Relaxed structures: Fm-3m NbN(100) on F-43m InAs(100)

4 cells of NbN(100) on 2 of InAs(100), with [01-1] along [001]; the film is strained by −2.3% and −2.3% in the plane and +1.1% along its normal. The learned potential PET-MAD placed the film on the substrate, for up to three pairs of terminations. DFT then relaxed up to 6 Å on each side of the interface, with the rest of the substrate held and the rest of the film rigid, and the same atoms of each slab alone.

The interface (16 As, 16 In, 24 N and 24 Nb atoms), relaxed in r2SCAN+rVV10:
80
Lattice="4.3047 4.3047 0 -4.3047 4.3047 0 0 0 50.4" pbc="T T F"
In -4.298 4.301 7.378
As -1.806 4.308 7.504
As 1.816 4.307 7.503
In -2.152 2.154 9.103
In 2.153 2.156 9.104
As 0 2.145 10.639
As 0 6.464 10.64
In 0 0 12.149
In 0 4.305 12.149
As -2.152 4.305 13.671
As 2.152 4.305 13.671
In -2.152 2.152 15.193
In 2.152 2.152 15.193
As 0 2.152 16.715
As 0 6.457 16.715
In 0 0 18.237
In 0 4.305 18.237
As -2.152 4.305 19.759
As 2.152 4.305 19.759
In -2.152 2.152 21.281
In 2.152 2.152 21.281
As 0 2.152 22.802
As 0 6.457 22.802
In 0 0 24.324
In 0 4.305 24.324
As 2.141 4.303 25.818
As -2.137 4.303 25.869
In 2.124 2.207 27.39
In 2.124 6.398 27.39
As 0.017 1.812 28.927
As 0.017 6.79 28.928
In -0.661 4.301 29.248
N -2.111 2.141 31.581
N -4.27 4.3 31.558
N 0.06 4.3 31.63
N -2.111 6.459 31.579
Nb 0.045 2.092 31.74
Nb 0.044 6.509 31.74
Nb -2.163 4.3 31.824
Nb 2.226 4.3 31.859
Nb -2.123 2.159 33.811
Nb -4.231 4.299 33.811
Nb 0.067 4.299 33.821
Nb -2.123 6.438 33.81
N 0.029 2.148 34.036
N -2.069 4.299 34.024
N 2.22 4.299 34.004
N 0.029 6.45 34.036
N 2.122 2.147 36.115
N -4.157 4.299 36.119
N 0.15 4.299 36.115
N 2.122 6.451 36.116
Nb -0.041 2.157 36.307
Nb -1.995 4.301 36.309
Nb 2.314 4.3 36.317
Nb -0.041 6.444 36.307
Nb -2.088 2.148 38.433
N 0.064 2.148 38.434
Nb -4.24 4.301 38.433
N -2.089 4.3 38.434
Nb 0.064 4.301 38.433
N 2.216 4.3 38.434
Nb -2.088 6.453 38.433
N 0.064 6.452 38.434
N -2.084 2.148 40.609
N -4.237 4.301 40.609
N 0.068 4.301 40.609
N -2.084 6.453 40.609
Nb 0.069 2.15 40.825
Nb -2.084 4.302 40.825
Nb 2.221 4.302 40.825
Nb 0.069 6.454 40.825
Nb -2.077 2.146 42.757
Nb -4.229 4.299 42.757
Nb 0.075 4.299 42.757
Nb -2.077 6.451 42.757
N 0.076 2.147 43.055
N -2.077 4.3 43.055
N 2.228 4.3 43.055
N 0.076 6.452 43.055

The slab of F-43m InAs(100) alone (16 As and 16 In atoms), relaxed in r2SCAN+rVV10:
32
Lattice="4.3047 4.3047 0 -4.3047 4.3047 0 0 0 35.84" pbc="T T F"
In -4.298 4.301 7.065
As -1.806 4.308 7.191
As 1.816 4.307 7.19
In -2.152 2.154 8.79
In 2.153 2.156 8.791
As 0 2.145 10.326
As 0 6.464 10.327
In 0 0 11.836
In 0 4.305 11.836
As -2.152 4.305 13.358
As 2.152 4.305 13.358
In -2.152 2.152 14.88
In 2.152 2.152 14.88
As 0 2.152 16.402
As 0 6.457 16.402
In 0 0 17.924
In 0 4.305 17.924
As -2.152 4.305 19.445
As 2.152 4.305 19.445
In -2.152 2.152 20.967
In 2.152 2.152 20.967
As 0 2.152 22.489
As 0 6.457 22.489
In 0 0 24.011
In 0 4.305 24.011
As -2.15 4.303 25.528
As 2.148 4.303 25.528
In 2.148 2.151 27.064
In 2.148 6.455 27.064
As -0.005 1.824 28.683
As -0.005 6.782 28.682
In -0.004 4.303 28.887

The strained slab of Fm-3m NbN(100) alone (24 N and 24 Nb atoms), relaxed in r2SCAN+rVV10:
48
Lattice="4.3047 4.3047 0 -4.3047 4.3047 0 0 0 25.6" pbc="T T F"
N -0.013 4.266 6.995
N -2.165 6.422 6.995
N 2.139 6.422 6.995
N -0.013 8.571 6.995
Nb -0.013 2.118 7.351
Nb -2.166 4.266 7.351
Nb 2.139 4.266 7.351
Nb -0.013 6.422 7.352
Nb 2.138 2.144 9.309
Nb -0.013 4.24 9.309
Nb 2.138 6.449 9.309
Nb -0.013 8.544 9.31
N -0.014 2.091 9.495
N -2.165 4.293 9.495
N 2.139 4.293 9.495
N -0.014 6.396 9.495
N -2.165 2.203 11.583
N 2.139 2.203 11.583
N -0.013 4.182 11.584
N -0.013 8.486 11.584
Nb -0.013 2.02 11.789
Nb -2.165 4.365 11.79
Nb 2.14 4.365 11.79
Nb -0.013 6.325 11.789
N -0.016 2.112 13.911
N -2.168 4.265 13.911
Nb -0.015 4.266 13.91
N 2.137 4.265 13.911
Nb -2.167 6.418 13.91
N -0.016 6.417 13.911
Nb 2.138 6.418 13.91
Nb -0.015 8.57 13.91
N -0.011 4.265 16.086
N -2.163 6.418 16.086
N 2.141 6.418 16.086
N -0.011 8.57 16.086
Nb -0.011 2.114 16.301
Nb -2.163 4.267 16.301
Nb 2.142 4.267 16.301
Nb -0.011 6.419 16.301
Nb -0.004 4.264 18.234
Nb -2.156 6.416 18.234
Nb 2.148 6.416 18.234
Nb -0.004 8.568 18.234
N -0.004 2.112 18.532
N -2.156 4.265 18.532
N 2.149 4.265 18.532
N -0.004 6.417 18.532

The interface (16 As, 16 In, 24 N and 24 Nb atoms), relaxed in r2SCAN+rVV10:
80
Lattice="4.3047 4.3047 0 -4.3047 4.3047 0 0 0 51.2" pbc="T T F"
As 2.148 4.309 6.639
In 2.151 2.656 8.555
In 2.152 5.948 8.569
As 0.004 2.158 10.009
As -0.005 6.462 10.008
In -4.281 4.311 11.557
In -0.024 4.31 11.556
As -2.152 4.305 13.069
As 2.152 4.305 13.069
In -2.152 2.152 14.591
In 2.152 2.152 14.591
As 0 2.152 16.113
As 0 6.457 16.113
In 0 0 17.634
In 0 4.305 17.634
As -2.152 4.305 19.156
As 2.152 4.305 19.156
In -2.152 2.152 20.678
In 2.152 2.152 20.678
As 0 2.152 22.2
As 0 6.457 22.2
In 0 0 23.722
In 0 4.305 23.722
As -2.152 4.305 25.244
As 2.152 4.305 25.244
In 2.104 2.146 26.793
In -2.043 2.157 26.753
As 0.059 6.626 28.183
As -0.002 1.901 28.435
In -0.315 4.327 29.271
In 3.944 3.964 30.296
As -2.157 4.664 31.004
N -1.022 1.736 32.913
N 1.108 3.871 32.887
Nb -0.994 3.811 33.237
Nb 1.121 1.75 33.277
Nb 3.203 3.964 33.273
Nb 1.173 5.979 33.366
N -3.217 3.857 33.537
N -0.988 6.06 33.473
Nb -0.997 1.725 35.257
Nb 1.136 3.866 35.255
N 1.155 1.742 35.476
N -1.031 3.862 35.461
N 3.262 3.869 35.5
N 1.172 6.036 35.483
Nb -3.219 3.909 35.647
Nb -0.968 6.007 35.619
N -1.122 1.822 37.561
N 1.223 3.773 37.552
Nb 0.999 1.635 37.767
N -3.066 3.765 37.81
Nb -0.897 3.964 37.76
Nb 3.362 4.002 37.765
Nb 1.045 5.895 37.77
N -1.135 6.135 37.794
Nb -1.02 1.73 39.914
N 1.132 1.729 39.915
Nb -3.172 3.882 39.914
N -1.021 3.881 39.915
Nb 1.132 3.882 39.914
N 3.284 3.881 39.915
Nb -1.02 6.034 39.914
N 1.132 6.034 39.915
N -1.016 1.73 42.09
N -3.169 3.882 42.09
N 1.136 3.882 42.09
N -1.016 6.034 42.09
Nb 1.137 1.731 42.306
Nb -1.016 3.883 42.306
Nb 3.289 3.883 42.306
Nb 1.137 6.035 42.306
Nb -1.009 1.728 44.238
Nb -3.161 3.88 44.238
Nb 1.143 3.88 44.238
Nb -1.009 6.032 44.238
N 1.143 1.729 44.536
N -1.009 3.881 44.536
N 3.296 3.881 44.536
N 1.143 6.033 44.536

The slab of F-43m InAs(100) alone (16 As and 16 In atoms), relaxed in r2SCAN+rVV10:
32
Lattice="4.3047 4.3047 0 -4.3047 4.3047 0 0 0 38.4" pbc="T T F"
As 2.148 4.309 6.682
In 2.151 2.656 8.598
In 2.152 5.948 8.613
As 0.004 2.158 10.052
As -0.005 6.462 10.051
In -4.281 4.311 11.6
In -0.024 4.31 11.6
As -2.152 4.305 13.112
As 2.152 4.305 13.112
In -2.152 2.152 14.634
In 2.152 2.152 14.634
As 0 2.152 16.156
As 0 6.457 16.156
In 0 0 17.678
In 0 4.305 17.678
As -2.152 4.305 19.2
As 2.152 4.305 19.2
In -2.152 2.152 20.722
In 2.152 2.152 20.722
As 0 2.152 22.244
As 0 6.457 22.244
In 0 0 23.766
In 0 4.305 23.766
As -2.152 4.305 25.288
As 2.152 4.305 25.288
In 2.15 2.17 26.814
In 2.149 6.441 26.802
As -0.012 2.131 28.351
As 0.006 6.436 28.351
In -3.794 4.277 29.814
In -0.521 4.276 29.811
As -2.155 4.43 31.72
